Relaxed structures: GaAs0.5625P0.4375/In0.5625Ga0.4375As0.3125P0.6875 on GaAs(110)

Each layer is strained to the substrate's lattice, and an alloy is one quasirandom cell.

A superlattice of the two layers (As28Ga46In18P36), relaxed in r2SCAN:
128
Lattice="7.9917 0 0 0 11.302 0 0 0 32.0528" pbc="T T T"
Ga 4.048 0.023 0.919
Ga 3.996 5.704 0.931
As 2.004 4.291 0.981
As 5.986 4.291 1.022
Ga 7.99 5.69 0.965
As 2.01 9.966 1.045
P 5.978 9.952 1.032
Ga 7.937 11.287 0.987
As 4.013 1.448 2.918
Ga 1.997 2.847 2.941
As 4.009 7.13 2.935
As 7.975 7.135 2.943
As 7.972 1.447 2.955
Ga 5.992 2.9 3.024
Ga 1.997 8.532 3.014
Ga 5.991 8.582 2.961
As 1.988 4.299 4.906
P 6.002 4.302 4.931
Ga 4.046 5.681 4.927
Ga 7.94 5.698 4.929
P 1.989 9.921 4.926
P 6 9.925 4.915
Ga 3.995 11.246 4.872
Ga 7.989 11.284 4.93
As 4.007 1.439 6.808
P 7.973 1.434 6.814
Ga 1.947 2.799 6.832
Ga 6.037 2.846 6.802
P 4.008 7.138 6.805
P 7.977 7.139 6.816
Ga 1.997 8.466 6.804
Ga 5.992 8.51 6.831
Ga 7.938 0.031 8.726
Ga 3.994 5.736 8.715
Ga 7.99 5.744 8.731
As 1.99 4.3 8.765
As 5.998 4.306 8.772
As 1.989 9.928 8.782
P 6 9.927 8.757
Ga 4.047 11.298 8.775
As 7.974 1.449 10.727
Ga 1.996 2.859 10.747
As 4.008 7.137 10.731
As 7.976 7.133 10.742
Ga 5.999 8.59 10.725
As 4.011 1.446 10.757
Ga 5.994 2.91 10.793
Ga 1.99 8.548 10.809
Ga 7.984 0.001 12.704
As 1.997 4.292 12.73
P 5.993 4.291 12.725
Ga 4.042 5.676 12.707
Ga 7.943 5.685 12.717
P 5.998 9.947 12.678
P 1.99 9.955 12.723
Ga 3.999 11.266 12.711
P 0.001 7.19 14.542
P 3.998 7.16 14.536
Ga 5.981 8.485 14.549
P 7.975 1.464 14.563
Ga 1.96 2.771 14.645
Ga 6.02 2.838 14.612
Ga 2.014 8.494 14.591
As 4 1.39 14.695
P 6.005 4.202 16.524
In 4.011 5.727 16.638
In 7.978 5.752 16.631
P 2.083 9.741 16.618
As 5.911 9.775 16.635
In 0.055 11.262 16.613
As 1.988 4.107 16.684
Ga 3.937 11.196 16.653
In 5.953 2.836 18.635
As 3.913 1.256 18.696
Ga 2.048 2.798 18.739
P 0.004 7.236 18.686
Ga 2.036 8.499 18.663
Ga 5.961 8.474 18.715
As 0.089 1.389 18.778
P 3.995 7.122 18.78
P 2.123 4.224 20.607
P 2.007 9.883 20.599
P 5.984 9.905 20.596
P 5.879 4.3 20.678
In 0.026 5.647 20.665
Ga 3.982 5.671 20.664
Ga 0.008 11.166 20.655
Ga 3.986 11.199 20.726
As 7.984 1.235 22.652
In 2.072 2.753 22.681
In 5.911 2.776 22.71
P 3.978 6.924 22.656
In 2.028 8.488 22.72
In 5.963 8.456 22.684
P 3.993 1.125 22.77
P 0.015 7.024 22.764
P 5.988 4.192 24.804
Ga 3.939 11.216 24.83
As 2.003 4.092 24.925
In 4.008 5.714 24.891
In 7.978 5.704 24.896
P 2.107 9.769 24.913
As 5.891 9.791 24.934
In 0.056 11.229 24.901
As 3.914 1.257 26.887
In 5.952 2.828 26.9
P 0.009 7.238 26.92
Ga 2.043 8.495 26.916
As 0.091 1.39 27.047
Ga 2.053 2.793 26.973
P 3.995 7.122 27.03
Ga 5.959 8.466 26.984
P 2.117 4.238 28.828
P 2.006 9.86 28.849
P 5.89 4.325 28.912
In 0.029 5.671 28.916
Ga 3.985 5.68 28.925
P 5.99 9.885 28.869
Ga 0.012 11.156 28.923
Ga 3.988 11.182 28.915
P 4.006 1.179 30.907
As 7.984 1.215 30.942
In 2.057 2.774 30.902
In 5.937 2.795 30.924
P 3.994 6.912 30.955
In 2.014 8.459 30.968
In 5.975 8.48 30.998
P 7.989 6.982 31.071
